Relaxed point defects in InTa2Se2S2 (Imm2)

Each is one defect in a periodic cell, named by the atoms that it adds and removes. Nearby atoms may have rearranged, and its site needn't be the most stable one. Unless it was free, the lattice is the bulk crystal's, which may come from another functional.

One Se vacancy (In7S14Se13Ta14), relaxed in r2SCAN:
48
Lattice="5.1368 8.0269 2.9418 10.2736 0 -5.8836 1.7123 8.0269 -8.8253" pbc="T T T"
In 12.265 9.427 -12.898
S 15.41 13.559 -12.548
Ta 13.634 12.138 -11.614
S 10.303 10.588 -9.693
S 13.643 10.593 -9.701
S 10.271 5.465 -9.629
S 6.823 10.576 -9.611
Se 13.71 13.798 -9.616
In 8.406 8.1 -8.969
In 4.797 7.914 -8.863
In 11.936 8.048 -8.888
Ta 15.396 12.038 -8.651
Ta 11.974 12.077 -8.683
Ta 8.559 3.99 -8.638
Ta 8.563 12.048 -8.641
Se 5.123 5.704 -6.679
Se 8.546 5.788 -6.706
Se 11.988 5.786 -6.705
Se 5.022 10.332 -6.677
Se 8.537 10.299 -6.689
Se 11.99 10.316 -6.693
Se 15.398 10.305 -6.679
S 8.538 13.491 -6.671
S 11.978 13.499 -6.679
S 8.624 2.578 -6.615
Ta 3.426 3.994 -5.694
Ta 6.891 4.048 -5.673
Ta 10.266 4.178 -5.664
Ta 6.815 12.011 -5.706
Ta 10.267 11.997 -5.713
Se 3.43 2.265 -3.709
Se 6.965 2.302 -3.729
S 3.421 5.456 -3.736
S 6.859 5.514 -3.721
S 10.275 5.635 -3.738
S 6.834 10.536 -3.746
S 10.31 10.554 -3.728
Se 6.848 13.709 -3.735
In 5.129 8.004 -2.962
In 12.265 8.033 -3.031
In 8.635 8.099 -2.998
Ta 1.703 3.979 -2.752
Ta 5.151 3.977 -2.772
Ta 8.637 4.084 -2.794
Se 5.135 5.707 -0.804
Se 8.543 5.761 -0.801
S 1.646 2.574 -0.731
Ta 3.368 4.053 0.212

One S vacancy (In7S13Se14Ta14), relaxed in r2SCAN:
48
Lattice="5.1368 8.0269 2.9418 10.2736 0 -5.8836 1.7123 8.0269 -8.8253" pbc="T T T"
Se 12.017 10.344 -12.544
S 15.434 13.55 -12.549
Ta 13.741 12.024 -11.601
Se 13.711 13.822 -9.67
S 10.31 5.553 -9.633
S 10.315 10.523 -9.592
S 6.873 10.602 -9.585
S 13.748 10.586 -9.634
In 5.072 7.942 -8.867
In 8.544 8.062 -8.871
In 12.069 8.138 -8.829
Ta 8.632 12.073 -8.657
Ta 12.028 12.095 -8.698
Ta 8.614 4.066 -8.621
Ta 15.439 12.099 -8.647
S 8.636 2.589 -6.659
Se 5.204 5.77 -6.654
Se 5.171 10.338 -6.659
Se 8.605 10.362 -6.668
Se 12.047 10.399 -6.676
Se 15.434 10.381 -6.676
S 8.588 13.562 -6.703
S 12.041 13.571 -6.708
Se 8.616 5.806 -6.606
Se 12.004 5.793 -6.629
Ta 3.484 4.073 -5.701
Ta 6.894 12.067 -5.703
Ta 10.315 12.096 -5.733
Ta 6.948 4.067 -5.645
Ta 10.312 4.076 -5.629
S 6.868 10.6 -3.758
S 10.398 10.652 -3.77
Se 6.865 2.244 -3.733
Se 3.448 2.309 -3.651
S 3.472 5.486 -3.714
S 6.92 5.505 -3.697
Se 6.904 13.789 -3.726
In 10.104 6.312 -3.417
In 15.211 8.151 -2.977
In 8.736 8.805 -3.003
In 5.212 7.791 -2.928
Ta 8.535 3.894 -2.735
Ta 5.212 4.005 -2.743
Ta 1.711 4.051 -2.731
S 1.692 2.572 -0.774
Se 5.161 5.739 -0.759
Se 8.614 5.767 -0.84
Ta 3.398 4.058 0.212
